Relaxed point defects in Al5O3N3 (Pmm2)

Each is one defect in a periodic cell, named by the atoms that it adds and removes. Nearby atoms may have rearranged, and its site needn't be the most stable one. Unless it was free, the lattice is the bulk crystal's, which may come from another functional.

Al in place of one O atom (Al41N24O23, charge +3), loosely relaxed in r2SCAN:
88
Lattice="-6.1171 0 -8.7376 -6.1171 0 8.7376 -6.1171 9.2857 0" pbc="T T T"
O -7.661 2.87 -7.71
O -10.718 6.446 -7.713
Al -7.676 1.528 -6.529
Al -10.719 7.768 -6.52
N -9.19 1.563 -5.447
N -6.137 1.599 -5.449
N -12.249 7.729 -5.446
N -9.189 7.725 -5.447
O -9.023 4.644 -5.056
Al -9.187 0.005 -4.344
Al -9.188 3.113 -4.335
Al -6.14 3.095 -4.299
Al -12.239 6.174 -4.334
Al -9.187 6.175 -4.334
Al -12.252 9.284 -4.338
Al -9.187 9.281 -4.342
O -10.713 2.87 -3.379
O -7.644 2.889 -3.359
O -4.601 2.908 -3.366
O -13.79 6.395 -3.366
O -10.712 6.416 -3.378
O -7.642 6.398 -3.359
N -7.662 0.002 -3.238
N -4.602 0.016 -3.245
Al -10.717 1.545 -2.172
Al -13.781 7.74 -2.156
Al -10.716 7.741 -2.172
Al -7.655 1.545 -2.15
Al -4.604 1.55 -2.143
Al -7.654 7.742 -2.149
N -12.235 1.589 -1.077
N -9.203 1.592 -1.07
N -6.133 1.584 -1.076
N -3.071 1.585 -1.079
N -15.304 7.701 -1.08
N -12.234 7.697 -1.077
N -9.202 7.695 -1.07
N -6.132 7.703 -1.075
O -6.155 4.643 -0.661
O -12.186 4.643 -0.631
O -9.253 4.644 -0.637
Al -6.136 0.005 0.004
Al -3.069 0.005 0.004
Al -12.32 3.101 0.01
Al -9.122 3.108 0.02
Al -12.319 6.185 0.01
Al -9.12 6.179 0.02
Al -15.303 9.281 0.003
Al -6.135 9.282 0.004
Al -6.12 3.118 0.069
Al -3.089 3.119 0.066
Al -15.322 6.168 0.065
Al -6.117 6.168 0.069
O -4.603 2.84 1.025
O -7.662 2.864 1.032
O -13.776 6.417 1.027
O -7.66 6.422 1.032
N -10.719 0.042 1.108
N -1.543 0.003 1.111
N -10.72 9.244 1.108
N -13.778 9.283 1.111
O -10.728 3.103 1.238
O -10.727 6.181 1.239
Al -10.72 1.499 2.249
Al -7.651 1.521 2.212
Al -4.603 1.518 2.218
Al -13.792 7.759 2.208
Al -10.719 7.787 2.249
Al -7.649 7.765 2.211
Al -10.815 4.643 2.348
N -9.189 1.591 3.291
N -6.133 1.556 3.292
N -12.253 7.688 3.287
N -9.188 7.694 3.291
O -9.438 4.643 3.529
O -6.22 4.643 3.681
Al -6.134 0.001 4.401
Al -9.178 3.08 4.435
Al -6.123 3.111 4.403
Al -12.255 6.192 4.44
Al -9.176 6.206 4.435
O -7.674 2.892 5.371
O -10.715 6.378 5.372
N -13.779 9.285 5.501
N -10.718 9.271 5.492
Al -7.666 1.547 6.582
Al -10.72 7.737 6.594
O -9.167 4.643 8.072

Al in place of one O atom (Al41N24O23, charge +5), loosely relaxed in r2SCAN:
88
Lattice="-6.1171 0 -8.7376 -6.1171 0 8.7376 -6.1171 9.2857 0" pbc="T T T"
O -10.703 6.221 -7.916
O -7.85 2.747 -7.662
Al -10.705 7.589 -6.668
Al -7.696 1.44 -6.534
N -6.114 1.541 -5.525
N -12.196 7.683 -5.527
N -9.214 7.682 -5.526
N -9.194 1.535 -5.437
O -9.089 4.616 -5.158
Al -6.106 3.108 -4.451
Al -9.178 3.112 -4.387
Al -12.225 6.129 -4.413
Al -9.185 6.129 -4.411
Al -12.232 9.206 -4.379
Al -9.18 9.207 -4.38
Al -9.189 0.008 -4.313
O -7.592 2.894 -3.457
O -4.589 2.881 -3.469
O -10.708 2.938 -3.39
O -13.777 6.343 -3.443
O -10.705 6.347 -3.415
O -7.633 6.345 -3.443
N -13.741 9.246 -3.269
N -10.706 9.23 -3.291
Al -7.597 1.532 -2.264
Al -4.59 1.512 -2.266
Al -13.753 7.673 -2.217
Al -10.705 7.668 -2.211
Al -7.657 7.676 -2.217
Al -10.707 1.66 -2.14
N -6.088 1.559 -1.159
N -3.091 1.559 -1.16
N -12.312 1.743 -1.113
N -9.101 1.739 -1.113
N -15.267 7.64 -1.137
N -12.217 7.597 -1.099
N -9.193 7.598 -1.099
N -6.144 7.641 -1.137
O -14.629 4.468 -0.644
O -6.768 4.473 -0.648
Al -12.904 3.308 -0.19
Al -8.515 3.303 -0.195
Al -9.129 0.006 -0.08
Al -6.044 3.009 0.033
Al -3.135 3.005 0.034
Al -15.196 6.083 -0.025
Al -6.211 6.085 -0.025
Al -12.226 9.269 -0.049
Al -9.185 9.269 -0.05
Al -12.261 6.26 0.198
Al -9.149 6.259 0.195
O -11.928 4.534 0.493
O -9.489 4.534 0.479
O -4.59 2.95 0.996
O -13.796 6.437 1.041
O -7.615 6.435 1.04
N -16.824 9.217 0.965
N -4.588 0.063 1.062
O -7.451 2.752 1.072
N -13.751 9.254 1.05
N -7.661 9.252 1.051
O -10.703 6.514 1.229
Al -10.707 4.765 1.924
Al -7.6 1.443 2.201
Al -4.589 1.574 2.215
Al -13.783 7.778 2.201
Al -7.628 7.776 2.2
Al -10.707 1.151 2.304
Al -10.705 7.96 2.293
N -9.182 1.54 3.211
N -6.102 1.535 3.299
N -12.249 7.744 3.289
N -9.162 7.743 3.29
O -11.986 4.649 3.364
O -9.425 4.647 3.36
O -6.202 4.616 3.578
Al -9.191 3.107 4.286
Al -6.119 3.113 4.348
Al -12.23 6.174 4.334
Al -9.18 6.173 4.333
Al -6.106 0.009 4.424
O -7.705 2.894 5.28
O -10.705 6.363 5.319
N -13.788 9.247 5.468
N -4.589 0.035 5.563
Al -7.698 1.533 6.474
Al -10.706 7.714 6.555
Al -6.167 0.008 8.657

Al in place of one O atom (Al41N24O23, charge -1), loosely relaxed in r2SCAN:
88
Lattice="-6.1171 0 -8.7376 -6.1171 0 8.7376 -6.1171 9.2857 0" pbc="T T T"
O -7.783 2.73 -7.839
O -10.732 6.416 -7.757
Al -7.617 1.541 -6.512
Al -10.698 7.727 -6.543
N -9.172 1.567 -5.46
N -12.222 7.643 -5.464
N -9.171 7.714 -5.46
N -6.075 1.39 -5.446
O -8.917 4.642 -5.115
Al -9.167 0.002 -4.354
Al -6.16 3.033 -4.376
Al -12.22 9.186 -4.35
Al -9.168 9.278 -4.353
Al -9.109 3.088 -4.339
Al -12.213 6.149 -4.319
Al -9.11 6.195 -4.336
O -4.603 2.802 -3.393
O -10.657 2.906 -3.384
O -13.754 6.391 -3.375
O -10.656 6.374 -3.382
O -7.666 2.789 -3.312
O -7.661 6.491 -3.316
N -13.753 9.231 -3.248
N -10.699 9.212 -3.248
Al -4.612 1.48 -2.195
Al -7.648 1.472 -2.144
Al -10.7 1.596 -2.138
Al -13.748 7.697 -2.144
Al -10.699 7.684 -2.135
Al -7.647 7.807 -2.146
N -6.117 1.544 -1.091
N -12.227 1.629 -1.061
N -9.168 1.566 -1.076
N -3.088 1.558 -1.143
N -15.321 7.723 -1.143
N -12.227 7.65 -1.058
N -9.166 7.714 -1.076
N -6.115 7.736 -1.093
O -12.222 4.64 -0.816
O -6.137 4.64 -0.68
O -9.189 4.64 -0.644
Al -12.223 0.03 0.003
Al -3.044 0.013 0
Al -6.141 3.1 0.023
Al -3.132 3.09 -0.035
Al -15.364 6.192 -0.035
Al -6.138 6.181 0.022
Al -12.221 9.249 0.004
Al -15.279 9.267 -0.001
Al -9.178 3.099 0.055
Al -9.176 6.181 0.054
Al -12.267 3.231 0.169
Al -12.267 6.043 0.177
O -13.901 6.553 0.902
O -10.673 2.806 1.021
O -7.647 2.859 1.003
O -4.617 2.865 0.981
O -7.644 6.422 1.002
O -10.67 6.472 1.021
N -7.632 0.011 1.108
N -4.568 0.029 1.097
N -16.803 9.251 1.095
N -7.632 9.273 1.109
Al -10.69 1.478 2.213
Al -7.632 1.537 2.203
Al -4.582 1.553 2.195
Al -13.735 7.746 2.223
Al -7.631 7.744 2.202
Al -10.689 7.8 2.212
Al -13.03 4.64 2.671
N -9.157 1.56 3.285
N -6.106 1.637 3.274
N -9.156 7.72 3.284
N -12.193 7.887 3.29
O -9.257 4.64 3.709
O -6.046 4.641 3.665
Al -6.104 0.092 4.385
Al -9.189 3.096 4.414
Al -6.097 3.132 4.419
Al -12.272 6.243 4.36
Al -9.186 6.184 4.412
O -10.718 6.478 5.343
O -7.639 2.89 5.363
N -7.636 0.049 5.489
N -4.582 0.068 5.488
Al -10.726 7.8 6.542
Al -7.633 1.582 6.593
O -9.217 4.641 8.021

Al in place of one O atom (Al41N24O23, charge -3), loosely relaxed in r2SCAN:
88
Lattice="-6.1171 0 -8.7376 -6.1171 0 8.7376 -6.1171 9.2857 0" pbc="T T T"
Al -6.132 0.055 -8.703
O -7.72 2.792 -7.74
O -10.727 6.464 -7.717
Al -7.678 1.504 -6.505
Al -10.73 7.792 -6.511
N -6.193 1.446 -5.421
N -9.213 1.574 -5.436
N -12.253 7.669 -5.446
N -9.212 7.713 -5.435
O -9.176 4.643 -5.005
Al -6.05 3.164 -4.398
Al -9.189 0.003 -4.343
Al -9.173 3.105 -4.302
Al -12.279 6.155 -4.293
Al -9.171 6.181 -4.303
Al -12.266 9.229 -4.346
Al -9.189 9.284 -4.343
O -7.637 2.833 -3.369
O -13.812 6.442 -3.365
O -7.635 6.454 -3.369
O -4.576 2.839 -3.263
O -10.722 2.862 -3.348
O -10.72 6.423 -3.348
N -13.779 9.249 -3.23
N -10.73 9.253 -3.237
Al -7.625 1.506 -2.186
Al -7.625 7.78 -2.185
Al -4.601 1.495 -2.14
Al -10.736 1.565 -2.128
Al -13.786 7.716 -2.131
Al -10.735 7.72 -2.129
N -6.127 1.541 -1.066
N -3.088 1.548 -1.061
N -12.263 1.623 -1.052
N -9.153 1.556 -1.135
N -15.322 7.739 -1.061
N -12.262 7.664 -1.053
N -9.152 7.729 -1.134
N -6.127 7.744 -1.065
O -12.306 4.644 -0.89
O -9.108 4.642 -0.72
O -6.114 4.643 -0.616
Al -9.21 0.032 0.033
Al -9.114 3.09 -0.037
Al -9.113 6.194 -0.038
Al -12.248 9.232 0.035
Al -9.21 9.255 0.032
Al -6.113 3.087 0.052
Al -3.094 3.086 0.057
Al -15.327 6.202 0.056
Al -6.111 6.198 0.052
Al -12.247 3.272 0.161
Al -12.245 6.017 0.158
O -10.605 2.746 0.827
O -10.604 6.538 0.827
O -7.64 2.845 0.994
O -4.611 2.823 1.021
O -7.638 6.44 0.994
O -13.835 6.497 0.997
N -7.674 0.021 1.114
N -7.674 9.265 1.114
N -10.733 0.048 1.154
N -10.731 9.237 1.154
Al -7.665 1.535 2.224
Al -4.614 1.494 2.226
Al -13.794 7.784 2.233
Al -7.664 7.752 2.224
Al -10.747 1.712 2.299
Al -10.746 7.574 2.298
Al -11.418 4.643 2.569
N -9.165 1.53 3.3
N -6.136 1.617 3.292
N -12.308 7.84 3.317
N -9.164 7.757 3.3
O -8.789 4.643 3.725
O -6.009 4.643 3.712
Al -9.29 3.132 4.336
Al -12.166 6.122 4.338
Al -9.289 6.155 4.336
Al -6.15 0.057 4.392
Al -6.163 3.132 4.445
O -7.697 2.845 5.373
N -7.663 0.037 5.508
N -4.612 0.033 5.499
O -10.692 6.449 5.474
Al -7.669 1.571 6.607
Al -10.718 7.792 6.599
O -9.226 4.644 8.133

Al in place of one O atom (Al41N24O23, charge +2, atomic moments summing to 0.4 μB), loosely relaxed in r2SCAN:
88
Lattice="-6.1171 0 -8.7376 -6.1171 0 8.7376 -6.1171 9.2857 0" pbc="T T T"
O -7.658 2.871 -7.723
O -10.712 6.451 -7.711
Al -7.663 1.556 -6.511
Al -10.718 7.773 -6.515
N -9.192 1.565 -5.444
N -6.136 1.666 -5.422
N -12.249 7.744 -5.444
N -9.19 7.721 -5.444
O -9.073 4.643 -5.039
Al -9.186 0.001 -4.347
Al -6.133 0.038 -4.343
Al -3.069 0 -4.347
Al -9.199 3.109 -4.316
Al -12.247 6.18 -4.337
Al -9.196 6.178 -4.316
Al -6.165 3.265 -4.236
O -10.732 2.865 -3.371
O -4.583 2.904 -3.352
O -13.799 6.387 -3.375
O -10.729 6.422 -3.371
O -7.692 2.857 -3.333
O -7.688 6.429 -3.333
N -4.6 0.019 -3.248
N -13.777 9.273 -3.243
Al -10.72 1.535 -2.172
Al -7.659 1.523 -2.151
Al -4.602 1.555 -2.152
Al -13.783 7.73 -2.161
Al -10.718 7.751 -2.172
Al -7.657 7.763 -2.151
N -12.239 1.592 -1.079
N -9.202 1.571 -1.073
N -6.132 1.574 -1.076
N -3.071 1.585 -1.079
N -15.304 7.701 -1.078
N -12.238 7.694 -1.079
N -9.2 7.715 -1.073
N -6.13 7.712 -1.076
O -12.181 4.643 -0.664
O -9.204 4.643 -0.644
O -6.136 4.643 -0.645
Al -3.071 0.013 0.014
Al -0.019 0.005 0.009
Al -12.298 3.111 0.017
Al -9.114 3.096 0.006
Al -12.296 6.176 0.017
Al -9.111 6.19 0.006
Al -15.305 9.274 0.014
Al -12.254 9.282 0.009
Al -6.113 3.11 0.067
Al -3.084 3.115 0.063
Al -15.316 6.17 0.063
Al -6.11 6.177 0.067
O -7.651 2.848 1.023
O -4.598 2.835 1.026
O -13.773 6.416 1.015
O -7.648 6.438 1.024
N -10.725 0.043 1.119
N -1.542 0.02 1.122
N -10.725 9.243 1.119
N -13.776 9.266 1.122
O -10.67 3.042 1.153
O -10.668 6.245 1.152
Al -7.651 1.511 2.212
Al -4.602 1.513 2.222
Al -13.778 7.73 2.227
Al -7.649 7.775 2.212
Al -10.729 1.519 2.254
Al -10.849 4.644 2.281
Al -10.727 7.767 2.254
N -6.134 1.543 3.294
N -9.187 1.59 3.287
N -12.251 7.621 3.316
N -9.185 7.696 3.287
O -9.442 4.643 3.506
O -6.214 4.644 3.682
Al -9.196 3.088 4.423
Al -6.133 3.106 4.4
Al -9.193 6.197 4.423
Al -12.25 9.249 4.395
Al -12.279 6.021 4.5
O -7.683 2.899 5.363
O -10.698 6.383 5.386
N -7.659 0.013 5.495
N -10.717 9.267 5.489
Al -7.667 1.557 6.577
Al -10.718 7.731 6.586
O -9.171 4.643 8.077

Al in place of one O atom (Al41N24O23, charge +4, atomic moments summing to 0.4 μB), loosely relaxed in r2SCAN:
88
Lattice="-6.1171 0 -8.7376 -6.1171 0 8.7376 -6.1171 9.2857 0" pbc="T T T"
O -10.702 6.37 -7.798
O -7.816 2.773 -7.703
Al -10.705 7.698 -6.587
Al -7.702 1.455 -6.534
N -9.199 1.539 -5.452
N -6.134 1.55 -5.509
N -12.214 7.703 -5.49
N -9.196 7.702 -5.49
O -9.096 4.62 -5.131
Al -9.18 3.106 -4.382
Al -6.112 3.11 -4.436
Al -12.23 6.143 -4.398
Al -9.181 6.142 -4.397
Al -12.227 9.244 -4.379
Al -9.183 9.242 -4.38
Al -15.295 9.281 -4.345
O -4.59 2.884 -3.469
O -10.707 2.898 -3.384
O -7.607 2.889 -3.442
O -13.79 6.354 -3.442
O -10.705 6.363 -3.406
O -7.62 6.352 -3.442
N -13.75 9.255 -3.273
N -10.705 9.252 -3.28
Al -7.603 1.534 -2.247
Al -4.59 1.535 -2.245
Al -10.708 1.56 -2.202
Al -13.768 7.684 -2.215
Al -10.705 7.69 -2.206
Al -7.642 7.681 -2.214
N -6.103 1.569 -1.153
N -3.077 1.569 -1.153
N -12.261 1.617 -1.129
N -9.157 1.613 -1.129
N -12.228 7.609 -1.104
N -9.183 7.607 -1.104
N -15.288 7.663 -1.14
N -6.121 7.666 -1.14
O -6.352 4.608 -0.71
Al -15.276 9.237 -0.059
Al -6.137 9.24 -0.058
Al -12.232 9.28 -0.053
Al -9.18 9.28 -0.053
Al -12.566 3.014 0.006
Al -8.875 2.995 0.03
Al -6.057 3.085 -0.004
Al -3.129 3.083 -0.002
Al -15.283 6.141 0.012
Al -6.122 6.144 0.013
Al -12.287 6.246 0.167
Al -9.12 6.244 0.169
O -11.936 4.536 0.388
O -9.47 4.535 0.401
O -7.484 2.77 1.033
O -4.593 2.89 0.98
O -13.812 6.444 1.027
O -7.594 6.445 1.026
N -16.824 9.263 1.021
N -4.589 0.03 1.054
N -13.76 9.261 1.052
N -7.653 9.263 1.053
O -10.705 6.469 1.21
Al -10.702 4.673 1.888
Al -10.705 1.383 2.224
Al -7.592 1.452 2.205
Al -4.589 1.559 2.185
Al -13.789 7.774 2.2
Al -7.621 7.775 2.199
Al -10.706 7.917 2.268
N -9.16 1.549 3.23
N -6.096 1.538 3.286
N -12.251 7.729 3.27
N -9.16 7.73 3.268
O -11.999 4.638 3.353
O -9.411 4.639 3.357
O -6.198 4.62 3.609
Al -9.184 3.109 4.302
Al -12.228 6.162 4.32
Al -9.182 6.164 4.32
Al -6.116 3.105 4.356
Al -12.235 9.28 4.392
O -7.689 2.889 5.296
O -10.705 6.364 5.291
N -13.779 9.252 5.466
N -10.706 9.276 5.496
Al -7.695 1.531 6.488
Al -10.705 7.699 6.529
O -8.921 4.603 8.031

Al in place of one O atom (Al41N24O23, charge -2, atomic moments summing to 0.3 μB), loosely relaxed in r2SCAN:
88
Lattice="-6.1171 0 -8.7376 -6.1171 0 8.7376 -6.1171 9.2857 0" pbc="T T T"
Al -6.132 0.048 -8.71
O -7.7 2.8 -7.723
O -10.715 6.447 -7.72
Al -7.673 1.491 -6.508
Al -10.727 7.771 -6.517
N -6.183 1.409 -5.427
N -9.208 1.571 -5.439
N -12.25 7.655 -5.446
N -9.208 7.715 -5.439
O -9.157 4.643 -5.016
Al -6.062 3.092 -4.392
Al -9.187 0.005 -4.342
Al -9.168 3.103 -4.309
Al -12.266 6.155 -4.298
Al -9.166 6.182 -4.309
Al -12.261 9.206 -4.34
Al -9.187 9.281 -4.341
O -7.632 2.817 -3.381
O -10.72 2.883 -3.357
O -13.818 6.405 -3.369
O -10.718 6.403 -3.356
O -7.63 6.469 -3.38
O -4.579 2.806 -3.279
N -13.778 9.228 -3.229
N -10.724 9.238 -3.235
Al -7.624 1.495 -2.186
Al -7.623 7.791 -2.185
Al -4.6 1.478 -2.132
Al -10.728 1.581 -2.13
Al -13.779 7.7 -2.124
Al -10.728 7.705 -2.13
N -6.126 1.541 -1.068
N -9.15 1.56 -1.135
N -3.082 1.557 -1.061
N -15.314 7.73 -1.061
N -9.149 7.726 -1.135
N -6.124 7.746 -1.069
N -12.253 1.632 -1.049
N -12.253 7.654 -1.049
O -12.275 4.643 -0.846
O -9.119 4.643 -0.716
O -6.105 4.643 -0.642
Al -9.202 0.027 0.023
Al -9.108 3.093 -0.032
Al -6.105 3.095 0.044
Al -9.106 6.194 -0.031
Al -6.102 6.191 0.044
Al -12.249 9.239 0.028
Al -9.203 9.259 0.023
Al -3.076 3.094 0.062
Al -15.308 6.192 0.062
Al -12.223 3.253 0.172
Al -12.222 6.032 0.173
O -10.586 2.738 0.866
O -10.583 6.548 0.866
O -4.601 2.84 1.018
O -7.63 2.856 0.994
O -7.627 6.431 0.994
O -13.816 6.488 1.015
N -10.727 0.025 1.142
N -7.673 0.026 1.11
N -10.727 9.262 1.143
N -7.673 9.26 1.11
Al -7.659 1.543 2.215
Al -4.612 1.516 2.221
Al -7.658 7.744 2.215
Al -13.789 7.796 2.23
Al -10.746 1.629 2.27
Al -10.745 7.657 2.27
Al -11.428 4.643 2.629
N -9.171 1.541 3.297
N -6.135 1.631 3.292
N -9.17 7.745 3.296
N -12.299 7.877 3.311
O -9.205 4.643 3.659
O -6.146 4.643 3.694
Al -12.177 6.195 4.346
Al -6.144 0.081 4.398
Al -9.265 3.087 4.391
Al -6.151 3.132 4.44
Al -9.264 6.199 4.39
O -7.703 2.882 5.37
N -4.607 0.049 5.503
N -7.66 0.058 5.51
O -10.694 6.48 5.459
Al -7.663 1.587 6.614
Al -10.715 7.808 6.606
O -9.195 4.643 8.117

Al in place of one N atom (Al41N23O24, charge +2), loosely relaxed in r2SCAN:
88
Lattice="-6.1171 0 -8.7376 -6.1171 0 8.7376 -6.1171 9.2857 0" pbc="T T T"
O -7.649 2.905 -7.736
O -10.704 6.214 -7.589
Al -7.622 1.587 -6.538
Al -10.704 4.735 -6.51
Al -10.705 8.22 -6.419
N -9.178 1.645 -5.483
N -12.269 7.718 -5.489
N -9.139 7.72 -5.489
N -6.204 1.73 -5.38
O -9.388 4.688 -5.267
Al -9.161 0.054 -4.382
Al -6.073 0.073 -4.422
Al -12.239 6.253 -4.363
Al -9.171 6.255 -4.362
Al -9.166 3.138 -4.336
Al -6.137 3.231 -4.288
O -10.705 2.947 -3.408
O -4.588 2.96 -3.351
O -13.732 6.441 -3.411
O -10.705 6.435 -3.41
O -7.676 6.444 -3.412
N -7.628 0.05 -3.286
O -7.697 2.987 -3.338
N -4.589 0.04 -3.243
Al -10.705 1.591 -2.184
Al -7.653 1.586 -2.192
Al -4.588 1.59 -2.19
Al -13.737 7.782 -2.208
Al -10.704 7.783 -2.174
Al -7.672 7.784 -2.207
N -15.282 7.693 -1.163
N -6.127 7.693 -1.162
N -12.235 1.622 -1.122
N -9.175 1.622 -1.123
N -6.113 1.632 -1.1
N -3.063 1.632 -1.101
N -12.235 7.736 -1.101
N -9.173 7.736 -1.1
O -6.081 4.685 -0.67
O -12.204 4.64 -0.62
O -9.209 4.639 -0.619
Al -12.145 0.001 -0.098
Al -9.263 0.001 -0.099
Al -6.151 0.039 -0.025
Al -3.021 0.039 -0.025
Al -6.206 3.146 -0.025
Al -2.971 3.145 -0.024
Al -15.25 6.231 -0.008
Al -12.221 6.195 0.045
Al -9.189 6.194 0.044
Al -6.161 6.231 -0.007
Al -12.199 3.099 0.078
Al -9.213 3.098 0.079
O -10.706 2.672 1.044
O -7.644 2.906 1.002
O -13.765 6.464 0.984
O -10.705 6.501 0.998
O -7.645 6.463 0.985
N -7.726 0.055 1.069
N -4.587 0.101 1.063
N -1.447 0.054 1.071
O -4.587 3.166 1.205
Al -7.671 1.587 2.199
Al -4.587 1.554 2.214
Al -13.766 7.805 2.165
Al -10.705 7.83 2.176
Al -7.642 7.803 2.167
Al -10.707 1.507 2.45
N -12.237 7.797 3.239
N -9.172 7.795 3.239
N -6.114 1.644 3.253
N -9.091 1.727 3.356
O -5.903 4.685 3.471
O -12.332 4.727 3.664
O -9.076 4.726 3.663
Al -9.22 0.073 4.318
Al -6.131 0.056 4.358
Al -6.127 3.136 4.402
Al -9.157 3.228 4.448
Al -12.237 6.261 4.363
Al -9.172 6.259 4.363
O -10.704 6.488 5.304
N -4.586 0.064 5.445
O -7.597 2.986 5.398
N -7.665 0.05 5.451
Al -7.639 1.586 6.546
Al -10.705 7.792 6.524
O -9.214 4.684 8.069

Al in place of one N atom (Al41N23O24, charge +4), loosely relaxed in r2SCAN:
88
Lattice="-6.1171 0 -8.7376 -6.1171 0 8.7376 -6.1171 9.2857 0" pbc="T T T"
O -7.643 2.912 -7.74
O -10.704 6.249 -7.532
Al -7.639 1.585 -6.549
Al -10.703 4.696 -6.491
Al -10.706 7.875 -6.538
N -9.17 1.646 -5.473
N -12.232 7.765 -5.493
N -9.179 7.765 -5.495
N -6.131 1.627 -5.449
O -9.381 4.699 -5.261
Al -9.174 0.046 -4.376
Al -6.119 0.052 -4.36
Al -9.167 3.143 -4.332
Al -6.126 3.191 -4.307
Al -12.24 6.259 -4.343
Al -9.167 6.259 -4.344
O -7.675 2.946 -3.371
O -4.589 2.92 -3.382
O -10.706 2.954 -3.399
O -10.703 6.443 -3.413
O -13.744 6.451 -3.407
O -7.663 6.452 -3.407
N -7.65 0.047 -3.266
N -4.588 0.036 -3.271
Al -10.705 1.598 -2.189
Al -7.651 1.587 -2.183
Al -4.588 1.584 -2.19
Al -13.748 7.783 -2.19
Al -10.705 7.78 -2.174
Al -7.66 7.784 -2.191
N -12.225 1.62 -1.101
N -9.185 1.62 -1.1
N -6.11 1.633 -1.098
N -3.067 1.633 -1.098
N -15.31 7.744 -1.099
N -12.237 7.749 -1.103
N -9.172 7.749 -1.104
N -6.097 7.744 -1.1
O -12.253 4.686 -0.697
O -9.154 4.686 -0.698
O -6.039 4.688 -0.638
Al -9.125 0.044 -0.066
Al -6.118 0.04 -0.024
Al -3.058 0.04 -0.024
Al -6.191 3.143 -0.012
Al -2.987 3.143 -0.013
Al -12.232 3.164 0.028
Al -9.179 3.164 0.028
Al -15.212 6.231 -0.011
Al -12.215 6.21 0.038
Al -9.193 6.21 0.037
Al -6.196 6.231 -0.012
O -10.705 2.849 0.978
O -7.652 2.912 0.999
O -13.759 6.472 0.999
O -10.704 6.49 0.994
O -7.648 6.472 0.999
N -7.666 0.055 1.088
N -4.588 0.091 1.08
N -1.51 0.055 1.088
O -4.589 3.151 1.215
Al -4.589 1.542 2.231
Al -7.654 1.584 2.19
Al -13.747 7.808 2.183
Al -10.704 7.812 2.187
Al -7.661 7.809 2.182
Al -10.706 1.74 2.321
N -9.163 1.627 3.288
N -6.124 1.647 3.265
N -12.234 7.777 3.259
N -9.174 7.777 3.258
O -5.91 4.7 3.475
O -12.327 4.689 3.652
O -9.083 4.689 3.652
Al -6.118 0.046 4.362
Al -9.173 0.052 4.377
Al -6.127 3.145 4.406
Al -9.169 3.191 4.431
Al -12.226 6.225 4.367
Al -9.181 6.225 4.367
O -10.703 6.467 5.331
O -7.619 2.945 5.366
N -7.643 0.048 5.471
N -4.588 0.062 5.461
Al -10.704 7.79 6.525
Al -7.644 1.588 6.555
O -9.253 4.689 8.098
Al -6.169 0.045 8.671

Al in place of one N atom (Al41N23O24, charge +6), loosely relaxed in r2SCAN:
88
Lattice="-6.1171 0 -8.7376 -6.1171 0 8.7376 -6.1171 9.2857 0" pbc="T T T"
O -7.631 2.914 -7.757
O -10.705 6.199 -7.49
Al -7.62 1.62 -6.538
Al -10.707 4.616 -6.483
Al -10.701 7.529 -6.273
N -9.162 1.636 -5.475
N -12.265 7.76 -5.465
N -9.141 7.761 -5.461
N -6.128 1.691 -5.412
O -9.385 4.683 -5.26
Al -9.175 0.036 -4.383
Al -6.109 0.09 -4.362
Al -9.178 3.12 -4.331
Al -12.269 6.204 -4.299
Al -9.14 6.205 -4.297
Al -6.154 3.237 -4.203
O -10.704 2.949 -3.397
O -13.777 6.415 -3.406
O -10.704 6.435 -3.425
O -7.631 6.411 -3.407
N -7.646 0.05 -3.272
N -4.587 0.04 -3.279
O -4.587 2.938 -3.333
O -7.701 2.988 -3.34
Al -10.704 1.584 -2.212
Al -7.635 1.603 -2.21
Al -4.587 1.571 -2.177
Al -13.736 7.764 -2.224
Al -10.705 7.784 -2.185
Al -7.674 7.761 -2.227
N -12.231 1.631 -1.13
N -9.179 1.632 -1.129
N -6.115 1.623 -1.097
N -3.06 1.622 -1.095
N -15.315 7.744 -1.09
N -6.095 7.747 -1.094
N -12.243 7.751 -1.114
N -9.166 7.753 -1.115
O -12.265 4.696 -0.743
O -9.146 4.697 -0.745
O -6.034 4.683 -0.669
Al -8.87 0.064 -0.253
Al -0.306 0.065 -0.253
Al -6.088 0.034 -0.025
Al -3.092 0.034 -0.022
Al -6.193 3.145 -0.022
Al -2.983 3.144 -0.018
Al -12.242 3.181 -0.007
Al -9.167 3.184 -0.007
Al -15.179 6.208 -0.024
Al -12.208 6.202 0.024
Al -9.203 6.203 0.022
Al -6.232 6.21 -0.027
O -10.704 2.856 0.932
O -7.661 2.917 0.981
O -13.75 6.47 0.995
O -10.705 6.481 0.982
O -7.66 6.47 0.992
N -7.672 0.062 1.106
N -4.591 0.079 1.091
N -1.505 0.062 1.105
O -4.589 3.127 1.204
Al -4.588 1.529 2.238
Al -7.673 1.621 2.2
Al -13.73 7.796 2.179
Al -10.704 7.791 2.183
Al -7.678 7.795 2.177
Al -10.705 2.23 2.533
N -6.131 1.638 3.262
N -9.164 1.692 3.325
N -12.23 7.767 3.253
N -9.177 7.768 3.253
O -5.911 4.682 3.477
O -12.247 4.665 3.629
O -9.157 4.667 3.63
Al -12.2 6.214 4.345
Al -9.209 6.215 4.347
Al -6.118 0.037 4.354
Al -9.18 0.091 4.377
Al -6.114 3.121 4.408
Al -9.137 3.238 4.533
O -10.704 6.462 5.338
O -7.591 2.991 5.398
N -7.644 0.051 5.469
N -4.589 0.053 5.454
Al -7.659 1.607 6.528
Al -10.704 7.792 6.513
O -9.264 4.681 8.076
